Relaxed surfaces of EuFe2As2 (I4/mmm)

Miller indices refer to the conventional cell with roughly a = 3.9 Å, c = 12.1 Å. A slab's termination, or an adsorbate's site, needn't be the most stable one. Unless it was free, the lattice is the bulk crystal's, which may come from another functional.

A (001) slab (8 As, 4 Eu and 8 Fe atoms), relaxed in RPBE with the first 12 atoms held:
20
Lattice="5.6771 0 0 0 5.5652 0 0 0 25.7596" pbc="T T F"
Eu 0.015 0 6.9
Eu 2.854 2.783 6.9
As 2.843 0 8.034
As 0.004 2.783 8.034
Fe 1.424 1.4 9.463
Fe 4.262 1.382 9.463
Fe 1.424 4.165 9.463
Fe 4.262 4.183 9.463
As 0.015 0 10.814
As 2.854 2.783 10.814
Eu 2.848 0 12.446
Eu 0.009 2.783 12.446
As 0.022 0 14
As 2.861 2.783 14
Fe 1.441 1.393 15.325
Fe 4.28 1.389 15.325
Fe 1.441 4.172 15.325
Fe 4.28 4.176 15.325
As 2.862 0 16.643
As 0.024 2.783 16.643

A (001) slab (8 As, 4 Eu and 8 Fe atoms), relaxed in RPBE with the first 12 atoms held:
20
Lattice="5.6771 0 0 0 5.5652 0 0 0 25.7596" pbc="T T F"
As 2.845 0 6.546
As 0.007 2.783 6.546
Fe 1.424 1.393 7.863
Fe 4.262 1.39 7.863
Fe 1.424 4.172 7.863
Fe 4.262 4.175 7.863
As 0.004 0 9.182
As 2.842 2.783 9.182
Eu 2.848 0 10.814
Eu 0.009 2.783 10.814
As 0.015 0 12.446
As 2.854 2.783 12.446
Fe 1.434 1.385 13.809
Fe 4.273 1.398 13.809
Fe 1.434 4.18 13.809
Fe 4.273 4.167 13.809
As 2.866 0 15.24
As 0.027 2.783 15.24
Eu 0.034 0 16.372
Eu 2.874 2.783 16.372

A (001) slab with N added as an adsorbate (8 As, 4 Eu, 8 Fe and 1 N atoms, net moment 0.1 μB), relaxed in RPBE with the first 12 atoms held:
21
Lattice="0 5.5652 0 -5.6771 0 0 0 0 25.7596" pbc="T T F"
As -2.832 0 6.546
As -5.67 2.783 6.546
Fe -4.253 1.393 7.863
Fe -1.415 1.39 7.863
Fe -4.253 4.172 7.863
Fe -1.415 4.175 7.863
As -5.674 0 9.182
As -2.835 2.783 9.182
Eu -2.829 0 10.814
Eu -5.668 2.783 10.814
As -5.662 0 12.446
As -2.824 2.783 12.446
Fe -4.269 1.424 13.777
Fe -1.379 1.433 13.8
Fe -4.27 4.138 13.763
Fe -1.38 4.131 13.791
As -2.817 0 15.039
As -5.653 2.784 15.268
Eu -5.53 0.003 16.466
Eu -2.821 2.841 16.464
N -3.035 5.448 16.916

A (001) slab with O added as an adsorbate (8 As, 4 Eu, 8 Fe and 1 O atoms), relaxed in RPBE with the first 12 atoms held:
21
Lattice="0 5.5652 0 -5.6771 0 0 0 0 25.7596" pbc="T T F"
As -2.832 0 6.546
As -5.67 2.783 6.546
Fe -4.253 1.393 7.863
Fe -1.415 1.39 7.863
Fe -4.253 4.172 7.863
Fe -1.415 4.175 7.863
As -5.674 0 9.182
As -2.835 2.783 9.182
Eu -2.829 0 10.814
Eu -5.668 2.783 10.814
As -5.662 0 12.446
As -2.824 2.783 12.446
Fe -4.241 1.389 13.807
Fe -1.404 1.391 13.823
Fe -4.241 4.175 13.767
Fe -1.404 4.175 13.813
As -5.616 2.83 15.203
As -2.866 5.517 15.209
Eu -0.126 0.145 16.652
Eu -2.668 2.636 16.652
O -1.389 1.398 17.843
